Relaxed structures: amorphous B80Si15C5 at 1.911 g/cm³

A learned potential made each cell by melting and quenching, and DFT then relaxed it at 0 K.

A cell of the glass, at a fixed density (80 B, 5 C and 15 Si atoms), relaxed in r2SCAN+rVV10:
100
Lattice="10.5364 0 0 0 10.5364 0 0 0 10.5364" pbc="T T T"
Si 4.582 3.194 0.237
B 3.556 1.318 0.35
Si 0.774 10.146 0.374
B 3.71 8.654 0.595
Si 6.621 9.964 0.686
B 4.106 6.889 0.901
B 1.185 7.259 0.876
B 5.707 7.149 1.025
B 1.997 8.768 1.06
B 9.348 9.904 1.118
B 8.307 0.719 1.163
B 0.367 3.724 1.2
B 2.137 4.492 1.155
B 0.706 1.812 1.341
B 2.466 6.195 1.341
B 2.377 1.498 1.943
B 6.456 8.281 1.853
B 10.027 0.764 2.046
B 4.038 1.716 1.972
B 4.641 8.126 2.042
B 7.048 1.092 2.213
B 4.716 3.375 2.248
B 3.227 9.069 2.294
B 1.38 3.067 2.414
B 3.016 3.399 2.375
B 1.809 7.595 2.443
B 8.619 1.821 2.487
Si 9.469 3.631 2.631
B 3.492 6.898 2.64
Si 8.073 9.094 2.603
B 5.585 1.764 2.813
B 3.133 0.183 2.906
C 9.667 0.756 3.67
B 5.453 3.369 3.705
B 7.948 0.939 3.827
B 3.9 4.217 3.811
C 3.457 5.823 3.909
B 1.069 7.267 3.935
B 2.111 3.455 3.993
B 0.51 3.079 4.155
B 1.897 5.836 4.247
B 8.743 10.036 4.261
C 5.894 2.099 4.439
Si 3.27 0.681 4.812
Si 9.577 4.372 4.843
B 10.444 1.468 4.89
C 7.168 1.696 4.904
B 0.313 6.025 4.865
B 1.611 1.928 5.019
B 10.359 7.651 4.979
B 1.146 4.486 5.126
B 9.205 8.735 5.104
B 3.058 2.678 5.155
B 4.708 2.798 5.229
Si 3.128 6.924 5.519
B 7.812 1.968 6.287
B 8.751 9.704 6.285
B 9.596 1.628 6.384
B 0.003 6.793 6.412
B 8.93 3.329 6.498
B 10.069 8.435 6.597
B 3.669 0.144 6.727
Si 2.646 8.992 6.708
B 2.451 2.513 6.827
B 1.495 4.43 6.818
B 4.359 3.047 6.904
B 8.436 0.533 7.187
B 2.685 5.875 7.176
B 7.384 3.351 7.42
B 0.979 5.971 7.54
B 10.256 2.673 7.595
C 1.259 3.081 7.648
B 0.883 9.034 7.725
B 7.08 1.539 7.847
B 5.71 3.848 7.815
B 3.659 1.626 7.878
Si 5.211 0.167 7.989
B 0.113 7.404 7.972
B 9.874 1.013 8.125
B 5.301 2.203 8.108
B 8.973 3.78 8.248
Si 3.898 4.738 8.223
Si 2.236 7.418 8.516
B 0.236 10.223 8.774
B 8.338 1.023 9.003
B 7.727 2.729 9.078
Si 10.174 5.279 9.075
B 9.49 2.372 9.24
B 1.573 2.948 9.198
B 3.038 2.109 9.477
B 6.097 3.119 9.465
B 2.85 3.954 9.88
B 9.644 9.333 10.041
B 1.077 4.244 10.238
Si 10.148 7.397 10.173
B 8.272 10.336 10.216
Si 4.571 10.235 10.261
B 1.662 1.399 10.385
B 0.238 2.652 10.353
B 2.637 7.429 10.485

A cell of the glass, at a fixed density (80 B, 5 C and 15 Si atoms), relaxed in r2SCAN+rVV10:
100
Lattice="10.5364 0 0 0 10.5364 0 0 0 10.5364" pbc="T T T"
B 9.643 7.817 0.001
B 8.661 9.426 0.09
B 2.786 10.35 0.43
B 8.045 7.72 0.511
B 10.44 9.269 0.65
B 5.363 8.945 0.731
Si 0.102 1.414 1.094
B 7.19 9.004 1.078
B 9.217 10.463 1.369
Si 4.207 2.54 1.765
B 0.291 8.165 1.967
B 3.29 10.37 2.07
B 4.744 9.45 2.344
B 10.526 9.969 2.349
Si 5.522 7.464 2.36
B 7.498 7.821 2.41
Si 2.096 7.45 2.454
B 0.624 2.586 2.65
Si 2.337 3.685 2.556
Si 9.337 6.994 2.616
B 7.396 9.619 2.695
B 2.624 5.604 2.917
B 0.932 0.799 3.028
B 3.263 1.297 3.023
B 8.977 10.182 3.148
B 3.176 9.066 3.264
C 5.353 2.78 3.365
B 5.993 10.372 3.367
B 2.351 0.066 3.532
B 10.137 8.806 3.586
B 9.743 3.022 3.703
Si 4.469 5.817 3.818
B 8.33 8.614 3.764
B 6.157 1.468 3.86
B 5.165 9.027 3.901
Si 8.485 1.439 3.962
B 3.813 2.611 3.984
B 0.365 1.903 4.203
B 9.748 4.595 4.178
B 5.364 3.981 4.31
C 9.845 6.028 4.312
B 2.267 6.392 4.392
B 2.251 8.084 4.549
B 0.918 5.382 4.833
B 1.265 0.542 4.865
B 3.101 0.995 4.899
B 5.182 7.674 4.907
B 9.627 7.522 4.955
B 3.798 8.933 5.002
B 5.615 0.15 5.143
B 0.588 8.625 5.105
C 8.136 8.118 5.286
B 3.024 3.025 5.398
B 6.834 1.456 5.452
B 1.464 2.181 5.484
B 3.575 7.202 5.454
B 6.769 7.363 5.612
B 1.527 3.894 5.667
B 0.854 7.021 5.715
C 4.069 10.445 5.668
B 8.452 0.697 5.898
C 0.707 10.03 5.974
Si 5.945 3.433 6.276
B 8.269 9.4 6.28
B 6.913 0.017 6.497
B 9.802 10.367 6.609
B 3.041 4.268 6.719
B 3.889 5.927 6.714
Si 5.938 6.03 6.926
B 4.17 2.902 7.022
B 7.49 1.629 7.087
B 9.312 1.558 7.178
B 2.748 7.197 7.164
B 3.683 10.307 7.215
Si 0.541 2.657 7.287
B 1.291 4.557 7.279
B 1.03 6.407 7.326
B 1.695 10.059 7.298
B 2.517 5.616 7.59
B 2.813 8.808 7.773
B 9.108 9.22 7.821
B 7.331 9.338 7.809
B 3.68 1.568 7.987
B 9.716 0.303 8.34
B 6.672 0.434 8.262
B 1.984 1.378 8.261
Si 5.986 7.931 8.465
B 4.352 9.165 8.512
B 4.93 0.37 8.596
Si 10.401 7.724 8.596
B 1.372 9.042 8.728
B 0.821 0.208 8.803
Si 8.269 1.733 9.067
B 8.252 10.127 9.101
B 2.869 9.15 9.583
Si 3.707 1.421 10.091
B 4.357 9.821 10.123
B 1.603 0.976 10.235
B 1.235 9.795 10.258
B 6.427 7.836 10.498

A cell of the glass, at a fixed density (80 B, 5 C and 15 Si atoms), relaxed in r2SCAN+rVV10:
100
Lattice="10.5364 0 0 0 10.5364 0 0 0 10.5364" pbc="T T T"
B 2.309 10.088 0.252
B 1.01 8.743 0.536
B 2.808 8.481 0.711
B 0.673 10.439 0.899
Si 0.954 5.691 1.235
B 3.366 9.847 1.631
B 2.101 0.421 1.758
Si 7.665 3.15 1.922
B 1.573 7.615 1.869
B 0.123 9.086 2.093
B 3.448 8.245 2.342
B 3.619 0.808 2.55
Si 2.687 4.425 2.476
B 8.215 5.013 2.457
Si 8.711 8.614 2.531
B 9.93 5.448 2.579
Si 4.168 6.287 2.649
B 0.52 0.457 2.659
Si 9.521 1.84 2.928
B 8.594 6.655 2.9
Si 4.481 2.644 3.092
B 4.454 9.928 3.083
B 2.058 1.271 3.263
B 9.367 3.88 3.317
B 0.747 7.9 3.541
B 6.461 2.823 3.614
B 2.434 7.495 3.638
B 7.662 9.799 3.841
B 2.432 2.823 3.877
B 7.61 4.066 3.864
B 10.126 6.673 3.861
B 0.213 9.535 3.856
B 5.994 10.332 3.851
B 7.442 5.778 3.996
B 3.585 8.76 4.084
B 3.127 0.031 4.205
B 10.513 4.937 4.237
B 2.787 5.831 4.159
B 1.217 0.306 4.415
B 8.561 0.843 4.373
B 6.801 1.347 4.398
B 1.656 4.472 4.384
Si 5.631 6.549 4.4
B 8.498 6.997 4.674
B 1.817 8.981 4.653
B 9.227 9.748 4.722
B 8.984 4.238 5.007
B 3.606 2.287 5.165
B 4.859 8.24 5.245
B 8.015 8.559 5.249
B 6.305 9.207 5.152
B 5.468 0.42 5.339
C 3.875 0.705 5.425
B 9.645 5.937 5.418
B 2.106 3.218 5.547
C 0.603 0.958 5.823
B 2.77 5 5.754
B 9.55 0.517 5.893
B 8.11 1.617 5.861
C 0.899 2.4 6.244
B 3.784 3.595 6.218
B 8.761 3.179 6.307
B 2.081 9.031 6.362
B 9.023 9.312 6.514
B 6.617 0.655 6.573
B 7.259 9.272 6.703
B 3.345 10.489 6.727
Si 5.28 6.85 6.847
B 3.883 8.52 6.758
B 1.325 10.528 6.926
B 9.793 6.297 7.04
B 8.198 0.309 7.101
B 4.275 5.101 7.075
B 0.036 3.18 7.174
B 2.554 5.804 7.225
B 2.442 7.694 7.439
B 9.948 8.037 7.392
B 4.544 3.516 7.699
B 0.966 8.82 7.721
B 6.765 7.936 7.875
B 9.117 3.478 8.022
Si 5.124 1.674 8.084
B 3.143 4.221 8.138
B 0.014 4.664 8.133
B 8.958 5.168 8.1
B 4.378 9.579 8.11
C 3.718 0.425 8.257
B 6.204 9.482 8.343
B 6.852 0.552 8.433
C 1.091 10.384 8.436
B 1.68 4.851 8.459
Si 8.443 7.044 8.508
B 5.157 8.156 8.543
B 2.096 6.616 8.701
Si 8.521 1.679 8.901
B 2.508 0.031 9.184
Si 0.174 7.689 9.44
Si 3.613 7.624 9.624
Si 10.407 0.475 9.657
B 0.89 5.742 9.673

A cell of the glass, at a fixed density (80 B, 5 C and 15 Si atoms), relaxed in r2SCAN+rVV10:
100
Lattice="10.5364 0 0 0 10.5364 0 0 0 10.5364" pbc="T T T"
B 1.63 0.255 0.054
B 9.996 4.356 0.089
B 5.723 7.311 0.134
B 10.023 7.876 0.314
Si 6.507 4.306 0.51
B 0.853 6.596 0.49
B 0.401 9.422 0.502
B 2.53 7.418 0.597
B 2.109 9.107 0.693
B 5.256 1.302 0.961
B 8.528 4.535 1.003
B 9.523 3.064 1.076
B 5.257 8.728 1.12
B 5.338 5.815 1.202
B 8.52 1.614 1.322
Si 3.796 4.181 1.277
B 0.733 0.489 1.444
B 6.962 1.008 1.458
B 2.474 0.104 1.585
B 6.198 2.632 1.69
B 5.607 10.283 1.698
B 10.121 1.594 1.8
B 10.349 6.944 1.906
B 5.977 7.373 1.907
B 9.915 8.661 1.958
B 1.563 6.72 2.057
B 1.045 9.475 2.121
B 4.041 0.696 2.159
B 4.541 2.471 2.166
B 2.322 8.303 2.337
B 0.071 2.984 2.514
Si 8.829 5.772 2.594
B 9.011 2.452 2.88
Si 2.467 5.171 2.908
Si 8.067 8.913 2.918
B 6.86 0.034 2.97
B 7.312 1.875 2.971
B 7.284 7.036 3.04
B 0.695 8.012 3.018
B 5.574 6.173 3.053
B 4.858 7.789 3.169
B 5.09 10.388 3.424
B 5.821 2.772 3.477
B 0.996 3.896 3.479
B 4.501 1.544 3.719
B 9.763 3.869 3.72
B 3.328 8.205 3.688
B 3.842 6.516 3.812
B 6.189 1.092 4.191
C 4.629 9.045 4.173
Si 5.909 4.669 4.467
B 9.223 5.048 4.777
B 0.274 4.298 4.95
Si 7.593 7.555 5.042
Si 0.79 7.672 5.043
B 2.934 7.212 5.174
B 7.647 5.346 5.395
Si 4.096 1.589 5.651
B 0.098 5.822 5.719
B 9.057 6.514 5.837
B 4.884 8.97 5.757
B 3.782 6.23 6.224
B 1.169 4.618 6.283
B 4.532 4.719 6.287
Si 6.371 10.377 6.411
B 2.031 8.064 6.537
B 6.353 8.26 6.463
B 4.336 10.432 6.627
B 4.098 3.152 6.91
B 2.748 4.363 6.865
B 3.425 8.929 7.049
B 4.724 7.668 7.151
Si 7.223 5.166 7.325
B 5.542 4.11 7.563
B 0.196 5.393 7.645
B 9.538 6.695 7.551
B 4.805 5.917 7.705
B 6.297 7.035 7.869
Si 0.963 7.427 8.123
B 3.583 10.333 8.162
B 5.356 10.313 8.235
B 2.932 3.147 8.335
B 8.889 5.402 8.439
B 6.137 8.726 8.364
B 4.662 2.944 8.586
B 2.654 4.89 8.629
B 4.26 8.804 8.68
C 1.147 5.333 8.864
Si 2.441 1.193 8.993
C 4.095 5.533 9.19
B 5.353 4.319 9.341
C 6.724 7.641 9.346
Si 4.958 1.222 9.506
Si 8.56 7.219 9.492
B 3.691 4.003 9.725
B 8.63 5.179 10.02
B 1.13 8.069 10.09
C 0.585 5.297 10.172
B 4.223 8.221 10.326
B 4.139 6.521 10.44

A cell of the glass, at a fixed density (80 B, 5 C and 15 Si atoms), relaxed in r2SCAN+rVV10:
100
Lattice="10.5364 0 0 0 10.5364 0 0 0 10.5364" pbc="T T T"
B 1.254 7.486 0.016
Si 2.254 1.265 0.226
B 2.596 4.596 0.225
B 0.773 4.454 0.283
B 3.71 9.369 0.32
B 7.77 9.768 0.335
B 9.541 9.706 0.426
B 1.515 5.976 0.658
B 1.898 3.157 0.849
B 8.64 8.218 0.769
B 7.78 2.074 1.117
B 9.53 2.646 1.176
Si 4.569 7.062 1.221
B 6.846 0.392 1.295
B 9.45 4.537 1.302
B 3.429 0.072 1.409
B 5.114 0.889 1.382
B 6.735 3.595 1.378
B 7.696 5.145 1.522
B 3.101 5.66 1.518
B 0.647 2.162 1.627
Si 4.829 2.922 1.835
B 3.095 3.941 1.9
B 0.471 5.291 2.038
B 1.691 0.476 2.212
Si 10.409 10.099 2.16
B 1.736 6.512 2.3
B 8.811 7.609 2.328
B 1.473 3.468 2.526
B 9.347 5.861 2.602
B 4.338 0.847 2.833
Si 8.235 3.454 2.849
B 7.66 6.304 2.808
B 4.626 8.259 2.81
B 7.313 8.053 2.928
B 5.911 10.517 2.861
Si 7.591 1.156 3.056
C 6.029 8.879 3.09
B 3.001 10.038 3.062
B 1.969 4.967 3.164
B 1.216 1.871 3.317
C 1.947 7.636 3.38
B 9.109 8.794 3.507
B 9.133 0.087 3.621
B 2.764 1.101 3.64
C 3.238 8.535 3.552
B 8.561 5.29 4.04
B 0.096 0.975 4.25
B 0.778 7.779 4.391
B 1.986 6.223 4.47
B 7.252 6.166 4.607
Si 6.437 9.614 4.833
B 8.476 9.586 4.934
B 9.606 8.152 5.047
B 3.604 8.422 5.1
B 9.521 0.408 5.24
Si 2.344 0.526 5.461
C 5.988 6.228 5.497
B 8.815 6.355 5.499
B 10.491 6.624 5.48
B 0.453 0.138 5.777
B 3.021 6.847 5.813
B 4.786 7.224 5.781
B 0.501 8.691 5.886
B 4.993 8.985 6.018
B 2.189 8.429 6.231
B 3.456 9.698 6.296
B 9.6 9.648 6.411
B 5.681 5.796 6.893
Si 7.628 6.621 7.074
B 3.96 6.554 7.332
Si 0.452 7.106 7.382
B 2.397 7.223 7.475
B 4.446 9.255 7.65
B 2.711 9.126 7.776
B 8.995 9.512 8.087
B 4.902 5.435 8.27
B 3.649 7.856 8.499
B 8.003 8.005 8.531
B 9.759 7.973 8.716
Si 8.215 3.897 8.888
Si 5.448 10.212 9.032
B 7.395 9.635 9.139
Si 1.65 10.057 9.239
Si 3.988 4.105 9.354
B 10.236 9.62 9.366
B 8.819 0.191 9.657
B 5.79 5.769 9.807
B 4.569 8.264 9.894
Si 5.198 1.986 9.985
B 8.779 7.072 9.963
B 2.762 8.212 10.024
B 8.706 2.044 10.145
B 7.256 8.08 10.177
B 7.022 2.842 10.294
B 9.774 3.868 10.327
C 5.792 7.273 10.299
B 8.599 5.353 10.42
B 10.221 8.143 10.397
B 6.925 4.697 10.512

A cell of the glass, at a fixed density (80 B, 5 C and 15 Si atoms), relaxed in r2SCAN+rVV10:
100
Lattice="10.5364 0 0 0 10.5364 0 0 0 10.5364" pbc="T T T"
B 9.701 4.994 0.074
B 9.331 8.46 0.087
Si 6.954 0.303 0.158
B 2.34 9.293 0.189
B 8.139 5.681 0.319
B 3.307 3.977 0.406
B 4.101 8.911 0.444
B 1.711 0.343 0.453
B 1.918 6.498 0.514
B 8.144 7.365 0.559
B 4.715 2.9 0.675
C 2.005 3.142 0.743
B 3.796 5.688 0.846
B 0.278 6.262 0.835
B 5.052 10.333 0.954
B 4.287 1.365 1.244
B 2.576 1.693 1.161
B 6.031 3.865 1.221
B 8.908 2.05 1.406
B 5.556 5.63 1.382
B 0.127 4.782 1.532
B 10.131 9.218 1.539
B 9.642 7.568 1.583
B 2.857 8.357 1.625
B 1.296 9.586 1.601
B 4.396 4.306 1.751
B 8.969 4.853 1.754
C 2.746 6.716 1.763
C 1.137 3.676 1.941
B 7.092 2.653 2.027
B 8.276 6.458 2.018
Si 8.685 0.079 2.119
B 1.64 0.709 2.225
B 4.527 9.061 2.197
B 8.562 3.358 2.505
B 10.012 6.127 2.524
B 4.741 0.304 2.65
B 3.313 1.409 2.739
B 0.627 2.492 2.764
B 6.783 6.25 2.785
B 9.497 1.865 3.079
B 2.595 5.893 3.143
Si 6.58 0.994 3.157
B 1.917 4.189 3.238
B 3.604 4.429 3.242
Si 5.368 7.438 3.195
Si 2.835 9.858 3.219
Si 6.79 4.265 3.258
B 0.517 1.159 3.57
B 3.164 2.858 3.869
Si 0.747 5.732 4.107
B 1.736 2.146 4.283
Si 8.281 1.562 4.66
Si 4.898 3.73 4.746
Si 3.981 6.144 4.675
B 1.15 0.65 5.095
B 2.156 9.784 5.074
B 2.189 6.834 5.649
B 1.135 5.469 6.126
C 9.048 1.154 6.203
B 2.096 8.556 6.268
B 1.094 10.024 6.3
B 10.513 0.889 6.364
B 2.74 5.462 6.771
Si 4.001 3.826 6.917
B 0.21 4.506 7.159
B 9.401 1.423 7.632
B 2.841 9.093 7.849
B 1.037 9.177 7.781
B 9.792 3.448 7.958
B 0.46 0.549 8.105
B 1.362 5.49 8.089
B 3.458 2.421 8.271
B 3.02 5.925 8.398
Si 3.496 0.464 8.524
B 1.693 2.091 8.596
B 0.832 3.796 8.595
Si 0.128 7.46 8.57
Si 5.55 4.81 8.718
B 3.388 7.646 8.78
B 8.83 2.375 9.025
Si 6.299 7.926 9.085
B 9.668 0.727 9.31
B 1.897 8.552 9.251
B 1.897 6.814 9.381
B 4.246 3.354 9.577
B 7.246 2.162 9.688
B 10.019 3.649 9.678
B 3.775 5.099 9.659
B 0.786 1.114 9.783
C 4.625 7.846 9.837
B 1.017 2.857 10.068
B 6.069 3.319 10.078
B 9.567 6.735 10.212
B 8.938 9.996 10.18
B 5.051 6.242 10.293
B 7.681 8.833 10.266
B 3.527 0.168 10.534
B 9.872 2.107 10.45
B 6.586 5.107 10.518
